Relaxed structures from a DFT study of a vacancy of Si in Si (Fd-3m)

They can include metastable forms and reference structures, such as a clean host or a free molecule. Learned potentials proposed many of the starting structures, and made any amorphous part.

A periodic cell (Si255), relaxed in DD-r2SCAN (8.5% exact exchange):
255
Lattice="-10.8755 10.8755 10.8755 10.8755 -10.8755 10.8755 10.8755 10.8755 -10.8755" pbc="T T T"
Si 8.177 10.876 -8.167
Si 6.828 9.515 -6.798
Si 12.222 9.503 -6.81
Si 5.448 5.446 -5.433
Si 16.3 5.446 -5.442
Si 8.177 8.146 -5.437
Si 13.572 8.146 -5.438
Si 5.478 10.875 -5.437
Si 14.948 4.078 -4.074
Si 6.83 6.779 -4.07
Si 12.225 6.782 -4.069
Si 4.164 9.491 -4.053
Si 9.527 9.503 -4.065
Si 6.828 12.236 -4.077
Si 4.096 14.932 -4.082
Si 2.765 10.855 -2.762
Si 5.432 2.726 -2.713
Si 10.878 2.703 -2.703
Si 16.308 2.724 -2.711
Si 8.173 5.414 -2.702
Si 13.582 5.425 -2.705
Si 5.496 8.135 -2.696
Si 10.872 8.128 -2.689
Si 8.177 10.875 -2.708
Si 5.464 13.592 -2.721
Si 4.072 1.363 -1.359
Si 4.088 6.8 -1.362
Si 14.94 6.793 -1.355
Si 4.096 12.231 -1.381
Si 4.071 17.655 -1.37
Si 9.516 1.35 -1.337
Si 14.95 1.36 -1.34
Si 6.802 4.068 -1.341
Si 12.232 4.059 -1.334
Si 9.524 6.75 -1.312
Si 6.83 9.509 -1.34
Si 12.225 9.508 -1.344
Si 5.425 -0.004 0.008
Si 10.874 0 0.037
Si 16.324 0.004 0.008
Si 2.707 2.732 -0.012
Si 8.154 2.699 0.031
Si 13.583 2.705 0.037
Si 5.437 5.434 0.004
Si 8.173 8.14 0.024
Si 13.582 8.144 0.013
Si 2.707 8.17 -0.036
Si 5.448 10.871 -0.007
Si 2.72 13.575 -0.031
Si 5.437 16.309 -0.003
Si 2.7 19.016 -0.023
Si 10.869 5.365 0.073
Si 1.349 1.368 1.345
Si 17.706 1.367 1.341
Si 1.356 6.817 1.335
Si 4.074 9.516 1.341
Si 1.357 12.225 1.338
Si 4.071 14.943 1.342
Si 1.35 17.625 1.313
Si 14.972 -1.356 1.382
Si 9.519 -1.34 1.422
Si 12.23 1.34 1.422
Si 6.777 1.356 1.382
Si 4.064 4.082 1.356
Si 14.964 4.075 1.363
Si 6.802 6.78 1.371
Si 12.232 6.772 1.379
Si 9.524 9.509 1.379
Si 6.801 12.239 1.36
Si 9.52 3.966 1.473
Si 16.34 -2.717 2.721
Si 2.696 0 2.709
Si -0.003 2.748 2.69
Si 5.409 2.717 2.721
Si 16.371 2.741 2.697
Si 8.154 5.407 2.739
Si 13.583 5.401 2.733
Si -2.703 5.461 2.703
Si 2.707 5.45 2.706
Si 10.878 8.142 2.735
Si 0.002 8.173 2.704
Si 5.432 8.152 2.712
Si 2.722 10.878 2.708
Si 8.156 10.875 2.725
Si -0.005 13.579 2.704
Si 5.441 13.602 2.714
Si 2.7 16.29 2.703
Si 0.001 19.003 2.69
Si 8.108 -0.02 2.763
Si 13.641 0.02 2.763
Si 10.914 -2.525 2.913
Si 10.834 2.525 2.913
Si 14.972 -4.056 4.082
Si 9.519 -4.016 4.099
Si 6.709 -1.385 4.053
Si -1.349 1.373 4.065
Si 4.045 1.36 4.078
Si 15.04 1.385 4.053
Si 12.23 4.016 4.099
Si -4.045 4.097 4.071
Si 1.349 4.093 4.07
Si 6.777 4.056 4.083
Si -1.352 6.816 4.071
Si 4.072 6.797 4.075
Si 9.516 6.775 4.088
Si 14.95 6.778 4.078
Si 1.362 9.523 4.073
Si 6.792 9.511 4.077
Si 12.238 9.51 4.086
Si -1.365 12.228 4.073
Si 4.081 12.237 4.074
Si 1.35 14.935 4.071
Si -4.074 14.954 4.075
Si -1.351 17.658 4.07
Si 4.043 17.654 4.071
Si 12.31 -1.067 4.371
Si 9.439 1.067 4.371
Si 10.874 -5.402 5.438
Si 8.108 -2.675 5.418
Si -0.001 0 5.438
Si 5.395 0 5.438
Si -2.699 2.729 5.438
Si 2.696 2.729 5.439
Si 13.641 2.675 5.418
Si -5.427 5.43 5.434
Si 5.425 5.43 5.443
Si 10.874 5.402 5.438
Si -0.001 5.454 5.438
Si 8.151 8.145 5.435
Si 13.598 8.145 5.441
Si -2.72 8.162 5.437
Si 2.717 8.162 5.439
Si -5.439 10.876 5.438
Si -0.001 10.876 5.438
Si 5.437 10.876 5.438
Si -2.72 13.589 5.439
Si 2.717 13.589 5.437
Si -0.001 16.297 5.438
Si 13.641 -2.675 5.459
Si 8.108 2.675 5.459
Si 9.439 -1.067 6.506
Si 12.31 1.067 6.505
Si 9.516 -6.775 6.788
Si 14.95 -6.778 6.798
Si 6.777 -4.056 6.794
Si 12.23 -4.016 6.778
Si 4.045 -1.36 6.798
Si 1.346 1.373 6.811
Si 6.709 1.385 6.823
Si 9.519 4.016 6.778
Si -1.351 4.093 6.806
Si 4.043 4.097 6.805
Si -4.074 6.797 6.801
Si 1.35 6.816 6.805
Si 6.799 6.778 6.798
Si 12.233 6.775 6.788
Si -6.794 9.511 6.8
Si -1.365 9.523 6.804
Si 4.081 9.514 6.803
Si 9.511 9.51 6.791
Si -4.084 12.237 6.803
Si 1.362 12.228 6.804
Si 6.792 12.24 6.8
Si -1.352 14.935 6.805
Si 10.834 -2.525 7.963
Si 10.914 2.525 7.963
Si 10.878 -8.142 8.141
Si 8.154 -5.407 8.137
Si 13.583 -5.401 8.144
Si 8.108 0.02 8.113
Si 8.166 5.401 8.144
Si 13.595 5.407 8.137
Si 10.871 8.142 8.141
Si 5.409 -2.717 8.155
Si 2.696 0 8.167
Si 0.001 2.748 8.186
Si 5.378 2.741 8.179
Si -2.709 5.45 8.17
Si 2.7 5.461 8.173
Si 5.441 8.149 8.162
Si -5.435 8.152 8.165
Si -0.005 8.173 8.172
Si -2.725 10.878 8.169
Si 2.722 10.873 8.169
Si 8.156 10.876 8.152
Si 9.52 -3.966 9.404
Si 12.229 3.965 9.404
Si 6.802 -6.78 9.506
Si 12.232 -6.772 9.497
Si 6.777 -1.356 9.494
Si 12.23 -1.34 9.454
Si 9.519 1.34 9.454
Si -1.351 1.368 9.532
Si 4.043 1.367 9.535
Si -4.067 4.082 9.521
Si 6.785 4.075 9.513
Si -1.358 6.817 9.542
Si 4.071 6.808 9.534
Si 9.517 6.772 9.497
Si -4.076 9.516 9.535
Si 1.357 9.526 9.539
Si 6.801 9.513 9.516
Si 12.225 9.509 9.498
Si 1.35 4.126 9.564
Si 10.869 -5.365 10.803
Si 8.154 -2.699 10.845
Si 10.874 0 10.84
Si 8.166 2.705 10.839
Si 10.88 5.365 10.803
Si 8.173 -8.14 10.852
Si 5.437 -5.434 10.872
Si -0.001 0 10.892
Si 5.425 0.004 10.868
Si -2.709 2.732 10.889
Si 2.7 2.735 10.9
Si 5.437 5.442 10.88
Si 0.004 5.511 10.949
Si 8.166 8.144 10.863
Si -2.71 8.17 10.913
Si 2.72 8.176 10.907
Si 9.524 -6.75 12.188
Si 6.802 -4.068 12.218
Si 4.072 -1.363 12.236
Si 9.516 -1.35 12.213
Si 6.799 1.36 12.217
Si 4.071 4.096 12.246
Si 9.517 4.059 12.21
Si -4.09 6.8 12.239
Si 6.809 6.793 12.231
Si -6.833 9.509 12.217
Si 9.524 9.508 12.22
Si 1.35 1.367 12.254
Si -1.358 4.103 12.255
Si 1.353 6.91 12.348
Si 5.432 -2.726 13.59
Si 2.717 0.001 13.6
Si 8.151 -0.003 13.583
Si -0.005 2.734 13.611
Si 5.441 2.724 13.587
Si 8.166 5.425 13.582
Si -2.71 5.474 13.608
Si 2.72 5.469 13.615
Si -5.498 8.135 13.573
Si 6.792 -1.362 14.949
Si -1.365 1.366 14.961
Si 4.081 1.364 14.952
Si -4.076 4.097 14.954
Si 1.357 4.1 14.964
Si -0.001 0 16.314
Si -2.725 2.731 16.317
Si 2.722 2.731 16.311
Si 1.362 1.366 17.666
Si 2.717 -0.001 19.027
Si -1.352 1.367 20.373
Si -0.001 0 21.735

A periodic cell (Si255, charge -1, net moment 1 μB), relaxed in DD-r2SCAN (8.5% exact exchange):
255
Lattice="-10.8755 10.8755 10.8755 10.8755 -10.8755 10.8755 10.8755 10.8755 -10.8755" pbc="T T T"
Si 10.874 8.164 -8.153
Si 9.507 6.81 -6.793
Si 9.511 12.227 -6.797
Si 10.873 5.45 -5.439
Si 8.141 8.168 -5.436
Si 8.145 13.582 -5.439
Si 9.505 4.092 -4.085
Si 14.971 4.096 -4.085
Si 6.77 6.817 -4.077
Si 12.238 6.812 -4.086
Si 9.51 9.518 -4.073
Si 6.778 12.23 -4.078
Si 5.428 2.734 -2.725
Si 8.142 5.448 -2.725
Si 13.602 5.455 -2.733
Si 5.396 8.177 -2.735
Si 10.875 8.157 -2.715
Si 8.145 10.876 -2.716
Si 5.42 13.587 -2.712
Si 2.711 16.296 -2.712
Si 4.085 1.363 -1.356
Si 1.361 4.099 -1.362
Si 6.797 4.079 -1.361
Si 12.237 4.094 -1.387
Si 4.071 6.805 -1.355
Si 9.513 6.791 -1.356
Si 6.777 9.515 -1.362
Si 9.512 12.236 -1.357
Si 6.789 14.948 -1.362
Si 4.072 17.665 -1.362
Si 1.36 20.388 -1.357
Si 1.362 9.514 -1.338
Si 4.066 12.232 -1.343
Si 1.356 14.942 -1.343
Si 13.616 2.741 -0.054
Si 0 0 0
Si 5.453 -0.001 0.003
Si 16.297 0.002 0.003
Si 2.726 2.728 -0.002
Si 8.162 2.714 -0.008
Si 19.027 2.72 0.005
Si -0.001 5.44 0.012
Si 5.438 5.438 -0.001
Si 10.877 5.422 0.003
Si 8.148 8.15 -0.002
Si 2.719 8.157 0.018
Si 13.595 8.152 0.005
Si 0 10.876 0.016
Si 5.435 10.877 0.012
Si 2.721 13.597 0.02
Si 0.001 16.312 0.012
Si 5.435 16.311 0
Si 12.264 1.389 1.283
Si 4.091 -1.36 1.363
Si 14.918 -1.344 1.368
Si 6.833 1.345 1.368
Si 1.364 1.363 1.356
Si 17.66 1.361 1.363
Si 9.531 4.043 1.368
Si -1.36 4.075 1.367
Si 4.101 4.068 1.369
Si 14.954 4.079 1.351
Si 1.368 6.789 1.375
Si 6.808 6.775 1.369
Si 12.236 6.785 1.363
Si -1.358 9.518 1.375
Si 4.087 9.508 1.375
Si 9.513 9.511 1.356
Si 1.358 12.234 1.375
Si 6.801 12.236 1.367
Si -1.368 14.963 1.375
Si 4.081 14.957 1.371
Si 1.36 17.677 1.367
Si 5.46 -2.711 2.726
Si 10.843 -2.657 2.707
Si 16.276 -2.698 2.726
Si 2.729 0.005 2.717
Si 8.218 -0.032 2.707
Si 13.533 0.033 2.707
Si 19.022 -0.004 2.717
Si 0.001 2.712 2.723
Si 5.474 2.699 2.726
Si 10.908 2.658 2.707
Si 16.291 2.712 2.726
Si -2.726 5.429 2.727
Si 2.735 5.423 2.726
Si 8.177 5.401 2.726
Si 13.587 5.416 2.726
Si 5.453 8.141 2.726
Si 10.871 8.147 2.717
Si 0.003 8.151 2.729
Si -2.725 10.879 2.729
Si 2.725 10.873 2.729
Si 8.164 10.875 2.723
Si -0.003 13.601 2.729
Si 5.447 13.602 2.727
Si 2.726 16.323 2.727
Si 4.092 -4.068 4.081
Si 9.51 -4.032 4.084
Si 14.821 -3.946 4.098
Si 1.364 -1.35 4.078
Si 6.843 -1.365 4.084
Si 17.65 -1.349 4.083
Si 11.871 -0.995 4.051
Si 9.88 0.996 4.051
Si 4.101 1.35 4.083
Si 14.907 1.366 4.084
Si 6.929 3.946 4.098
Si 12.241 4.033 4.084
Si 1.369 4.066 4.082
Si 17.659 4.069 4.081
Si 4.13 6.746 4.086
Si -1.361 6.789 4.082
Si 9.526 6.775 4.083
Si 14.944 6.784 4.081
Si 1.374 9.502 4.084
Si 6.81 9.507 4.082
Si 12.226 9.512 4.078
Si -1.374 12.25 4.084
Si 4.086 12.237 4.082
Si 1.361 14.963 4.082
Si 5.466 -5.409 5.445
Si 10.869 -5.402 5.437
Si 16.233 -5.357 5.432
Si 2.73 -2.705 5.436
Si 13.368 -2.492 5.409
Si 0 0 5.444
Si 5.473 -0.006 5.437
Si 16.278 0.007 5.437
Si 8.383 2.493 5.409
Si 2.734 2.709 5.44
Si 0.003 5.427 5.436
Si 5.518 5.358 5.432
Si 10.882 5.403 5.437
Si 16.285 5.41 5.445
Si -2.729 8.147 5.437
Si 2.749 8.127 5.433
Si 8.167 8.142 5.44
Si 13.581 8.146 5.436
Si 0 10.876 5.434
Si 5.449 10.873 5.436
Si -2.749 13.625 5.433
Si 2.729 13.605 5.437
Si 8.247 -2.627 5.494
Si 13.503 2.628 5.494
Si 9.522 -6.777 6.798
Si 14.934 -6.77 6.798
Si 6.842 -4.033 6.793
Si 12.198 -4.009 6.796
Si 4.098 -1.353 6.798
Si 14.885 -1.322 6.796
Si 9.684 -1.191 6.766
Si 12.067 1.192 6.766
Si 6.866 1.323 6.796
Si 1.366 1.359 6.803
Si 9.553 4.01 6.796
Si 14.909 4.034 6.793
Si -1.363 4.065 6.789
Si 4.105 4.06 6.798
Si -4.096 6.781 6.791
Si 1.37 6.785 6.79
Si 6.816 6.77 6.798
Si 12.229 6.778 6.798
Si -1.364 9.512 6.789
Si 4.091 9.506 6.79
Si 9.517 9.51 6.803
Si -4.091 12.246 6.79
Si 1.364 12.24 6.789
Si 6.811 12.239 6.789
Si 13.574 -5.395 8.14
Si 5.479 2.699 8.14
Si -2.726 5.422 8.143
Si 8.177 5.396 8.14
Si -5.454 8.15 8.143
Si 0.003 8.15 8.141
Si -2.726 10.879 8.141
Si 2.726 10.873 8.141
Si -0.003 13.602 8.141
Si 5.454 13.602 8.143
Si 10.875 -8.145 8.16
Si 8.164 -5.419 8.163
Si 5.455 -2.711 8.163
Si 10.84 -2.674 8.173
Si 2.73 0 8.16
Si 8.201 -0.035 8.173
Si 13.55 0.036 8.173
Si 0.001 2.72 8.16
Si 10.911 2.675 8.173
Si 2.733 5.428 8.151
Si 5.448 8.142 8.151
Si 10.876 8.146 8.16
Si -8.157 10.877 8.16
Si 8.156 10.875 8.16
Si 9.516 -9.511 9.518
Si 6.804 -6.789 9.513
Si 4.086 -4.071 9.513
Si 9.519 -4.065 9.533
Si 1.364 -1.359 9.518
Si 6.81 -1.356 9.533
Si 4.098 1.362 9.513
Si 9.513 1.363 9.538
Si 1.362 4.085 9.519
Si 6.804 4.072 9.52
Si -1.362 6.782 9.489
Si 4.079 6.797 9.514
Si 9.514 6.778 9.513
Si -4.094 9.514 9.489
Si 1.36 9.516 9.496
Si 6.791 9.514 9.519
Si -1.36 12.236 9.496
Si 4.094 12.238 9.489
Si -2.741 8.135 10.822
Si 0 10.876 10.849
Si 5.441 -5.434 10.876
Si 8.155 -2.72 10.896
Si 0 0 10.876
Si 5.44 -0.001 10.887
Si -2.72 2.724 10.88
Si 2.728 2.727 10.873
Si 8.156 2.719 10.894
Si 5.437 5.439 10.874
Si -0.002 5.454 10.878
Si 8.149 8.148 10.873
Si -8.152 8.157 10.88
Si 2.713 8.163 10.867
Si 6.795 -4.08 12.246
Si 4.074 -1.359 12.242
Si 1.362 1.365 12.232
Si -1.36 4.091 12.238
Si 4.067 4.101 12.245
Si -4.079 6.798 12.226
Si 1.344 6.834 12.243
Si 6.775 6.809 12.245
Si -1.389 9.487 12.159
Si 9.511 9.514 12.232
Si 6.788 1.369 12.25
Si 5.429 -2.725 13.603
Si 2.711 0.001 13.599
Si 0.005 2.73 13.593
Si 5.422 2.735 13.602
Si -2.711 5.461 13.602
Si 2.699 5.475 13.601
Si 8.141 5.453 13.602
Si 6.789 -1.361 14.958
Si -1.351 1.365 14.954
Si 4.066 1.369 14.958
Si -4.069 4.093 14.956
Si 1.349 4.101 14.958
Si 6.746 4.13 14.961
Si 0 0 16.32
Si 5.426 0.003 16.312
Si -2.706 2.731 16.312
Si 2.708 2.735 16.315
Si 4.064 -1.362 17.665
Si 1.358 1.366 17.679

A periodic cell (Si255, charge +2), relaxed in r2SCAN:
255
Lattice="-10.8885 10.8885 10.8885 10.8885 -10.8885 10.8885 10.8885 10.8885 -10.8885" pbc="T T T"
Si 9.534 9.526 -9.528
Si 10.892 8.165 -8.165
Si 9.531 6.804 -6.804
Si 9.525 12.248 -6.806
Si 8.158 8.158 -5.452
Si 5.451 5.437 -5.435
Si 10.892 5.441 -5.44
Si 10.885 10.885 -5.448
Si 8.16 13.605 -5.449
Si 4.084 4.082 -4.079
Si 9.528 4.082 -4.081
Si 14.973 4.087 -4.084
Si 6.806 6.804 -4.079
Si 12.249 6.807 -4.083
Si 4.082 9.526 -4.075
Si 9.52 9.529 -4.089
Si 6.803 12.248 -4.084
Si 5.447 2.718 -2.718
Si 10.895 2.721 -2.715
Si 16.34 2.731 -2.729
Si 2.723 5.443 -2.718
Si 8.17 5.441 -2.718
Si 13.612 5.448 -2.723
Si 5.445 8.165 -2.718
Si 10.883 8.164 -2.726
Si 2.72 10.89 -2.718
Si 8.162 10.885 -2.725
Si 5.44 13.606 -2.725
Si 4.081 1.361 -1.36
Si 14.973 1.379 -1.363
Si 1.361 4.083 -1.359
Si 6.811 4.077 -1.362
Si 12.25 4.091 -1.36
Si 4.085 6.803 -1.36
Si 9.526 6.807 -1.36
Si 1.358 9.53 -1.36
Si 6.805 9.527 -1.359
Si 12.246 9.526 -1.363
Si 4.082 12.25 -1.359
Si 9.526 12.245 -1.362
Si 1.362 14.971 -1.36
Si 6.801 14.97 -1.362
Si 4.082 17.691 -1.363
Si 0.003 0.001 -0.001
Si 5.44 0.001 0.002
Si 10.904 -0.016 0.029
Si 2.722 2.722 0
Si 8.174 2.714 0.009
Si 13.61 2.731 0
Si 19.046 2.714 -0.008
Si 5.448 5.44 0.002
Si 10.887 5.448 0.002
Si 2.722 8.166 0
Si 8.166 8.166 0
Si 5.448 10.893 -0.002
Si 10.887 10.885 -0.001
Si 2.722 13.611 0
Si 0.003 16.331 0.002
Si 5.44 16.331 -0.001
Si 4.082 -1.359 1.364
Si 9.509 -1.359 1.364
Si 14.984 -1.349 1.374
Si 1.362 1.361 1.361
Si 6.801 1.362 1.363
Si 12.247 1.379 1.364
Si 17.684 1.352 1.369
Si 4.082 4.083 1.36
Si 9.526 4.087 1.363
Si 14.97 4.091 1.36
Si 1.358 6.803 1.36
Si 6.805 6.806 1.36
Si 12.246 6.806 1.364
Si -1.362 9.527 1.36
Si 4.085 9.53 1.36
Si 9.526 9.526 1.361
Si 1.361 12.25 1.36
Si 6.811 12.256 1.363
Si -1.358 14.97 1.363
Si 4.081 14.971 1.361
Si 1.362 17.691 1.364
Si 5.44 -2.721 2.724
Si 10.904 -2.693 2.706
Si 2.72 0.005 2.727
Si 8.157 0.007 2.73
Si 13.582 -0.017 2.706
Si 19.053 -0.007 2.715
Si -0.003 2.718 2.719
Si 5.44 2.726 2.725
Si 10.88 2.731 2.73
Si 16.325 2.72 2.715
Si 2.72 5.443 2.719
Si 8.162 5.448 2.725
Si 13.608 5.448 2.724
Si -0.002 8.165 2.719
Si 5.445 8.168 2.719
Si 10.883 8.168 2.727
Si -2.719 10.885 2.725
Si 2.723 10.89 2.719
Si 8.17 10.891 2.719
Si 0.003 13.607 2.725
Si 5.447 13.615 2.719
Si -2.714 16.325 2.73
Si 2.724 16.328 2.727
Si 4.081 -4.083 4.084
Si 14.973 -4.085 4.101
Si 1.362 -1.362 4.084
Si 6.801 -1.36 4.085
Si 12.247 -1.359 4.101
Si 17.684 -1.353 4.074
Si 4.084 1.368 4.09
Si 9.523 1.364 4.087
Si 14.979 1.352 4.074
Si 1.359 4.082 4.079
Si 6.803 4.085 4.085
Si 12.248 4.087 4.085
Si 17.692 4.082 4.082
Si -1.363 6.804 4.079
Si 4.082 6.806 4.076
Si 9.52 6.803 4.09
Si -4.077 9.529 4.09
Si 1.361 9.526 4.076
Si 6.806 9.529 4.079
Si -1.36 12.248 4.085
Si 4.084 12.251 4.079
Si -4.08 14.968 4.087
Si 1.359 14.965 4.09
Si 5.447 -5.441 5.441
Si 10.895 -5.437 5.443
Si 2.722 -2.722 5.445
Si 8.174 -2.713 5.437
Si 5.44 0.003 5.449
Si 16.325 -0.007 5.443
Si 8.161 2.727 5.45
Si 13.601 2.714 5.437
Si -0.008 5.437 5.436
Si 10.885 5.448 5.449
Si 16.329 5.441 5.441
Si 5.437 5.451 5.446
Si 2.722 8.166 5.435
Si -5.442 10.885 5.449
Si 0.007 10.881 5.446
Si 5.451 10.896 5.436
Si -2.717 13.605 5.45
Si 13.61 -2.722 5.454
Si 10.88 0.007 5.453
Si 2.713 2.73 5.452
Si -2.715 8.158 5.452
Si 8.158 8.175 5.452
Si 2.73 13.603 5.452
Si 9.528 -6.804 6.804
Si 6.811 -4.085 6.799
Si 12.25 -4.082 6.813
Si 4.082 -1.363 6.805
Si 9.526 -1.36 6.81
Si 1.359 1.357 6.805
Si 6.803 1.362 6.807
Si 12.248 1.362 6.81
Si -1.365 4.08 6.802
Si 4.09 4.092 6.815
Si 9.525 4.085 6.807
Si 14.973 4.076 6.799
Si -4.088 6.804 6.805
Si 1.358 6.803 6.788
Si 6.796 6.797 6.815
Si 12.251 6.806 6.805
Si -6.807 9.527 6.805
Si -1.352 9.535 6.815
Si 4.085 9.53 6.788
Si 9.531 9.529 6.805
Si -4.082 12.248 6.807
Si 1.353 12.24 6.815
Si 6.808 12.253 6.802
Si 10.892 -8.162 8.164
Si 8.17 -5.441 8.164
Si 5.448 -2.72 8.162
Si 10.887 -2.721 8.17
Si 2.72 -0.004 8.165
Si 8.162 0.003 8.17
Si -0.008 2.714 8.159
Si 5.437 2.724 8.174
Si 10.885 2.726 8.17
Si -2.731 5.437 8.159
Si 13.608 5.439 8.162
Si 2.693 5.461 8.183
Si 8.164 5.451 8.174
Si 0.016 8.138 8.183
Si -5.448 8.165 8.165
Si 5.428 8.195 8.183
Si 10.892 8.168 8.165
Si -2.721 10.881 8.174
Si 2.75 10.872 8.183
Si 8.174 10.896 8.159
Si 9.531 -9.526 9.526
Si 6.806 -6.801 9.526
Si 4.085 -4.082 9.525
Si 9.526 -4.083 9.529
Si 6.805 -1.363 9.528
Si 4.082 1.353 9.529
Si 9.52 1.368 9.526
Si 1.358 4.065 9.526
Si 6.796 4.092 9.52
Si -1.379 6.803 9.526
Si 4.097 6.792 9.514
Si 9.534 6.806 9.529
Si -9.527 9.53 9.525
Si -4.091 9.526 9.529
Si 1.347 9.542 9.514
Si 6.823 9.53 9.526
Si -1.352 12.24 9.52
Si 5.445 -5.441 10.887
Si 10.883 -5.449 10.887
Si 2.722 -2.722 10.889
Si 8.166 -2.722 10.889
Si 5.445 -0.004 10.89
Si 10.883 0.005 10.891
Si -2.715 2.73 10.88
Si 2.722 2.713 10.889
Si 8.158 2.73 10.898
Si 0.016 5.46 10.86
Si 5.427 5.461 10.918
Si -8.167 8.166 10.889
Si -2.732 8.166 10.889
Si 8.175 8.166 10.889
Si 5.427 10.872 10.86
Si 6.805 -4.082 12.25
Si 1.361 1.353 12.249
Si -4.091 6.806 12.249
Si 9.52 -6.812 12.252
Si 4.085 -1.362 12.252
Si 6.806 1.357 12.251
Si -1.352 4.092 12.258
Si 4.085 4.065 12.252
Si 1.346 6.791 12.265
Si 6.823 6.803 12.252
Si 8.162 -5.447 13.607
Si 5.448 -2.724 13.616
Si 2.723 -0.004 13.612
Si 0.007 2.723 13.604
Si 5.451 2.714 13.619
Si -2.721 5.451 13.604
Si 2.75 5.46 13.595
Si 5.427 8.138 13.594
Si 4.082 -4.082 14.972
Si 1.361 -1.363 14.972
Si -1.36 1.362 14.971
Si 4.084 1.357 14.973
Si -4.082 4.085 14.971
Si 1.353 4.092 14.963
Si -1.353 6.797 14.963
Si 2.722 -2.722 16.333
Si 0.003 0.003 16.329
Si -2.717 2.727 16.328
Si 2.73 2.73 16.325
Si 1.359 1.367 17.688
Si 2.724 0.005 19.051
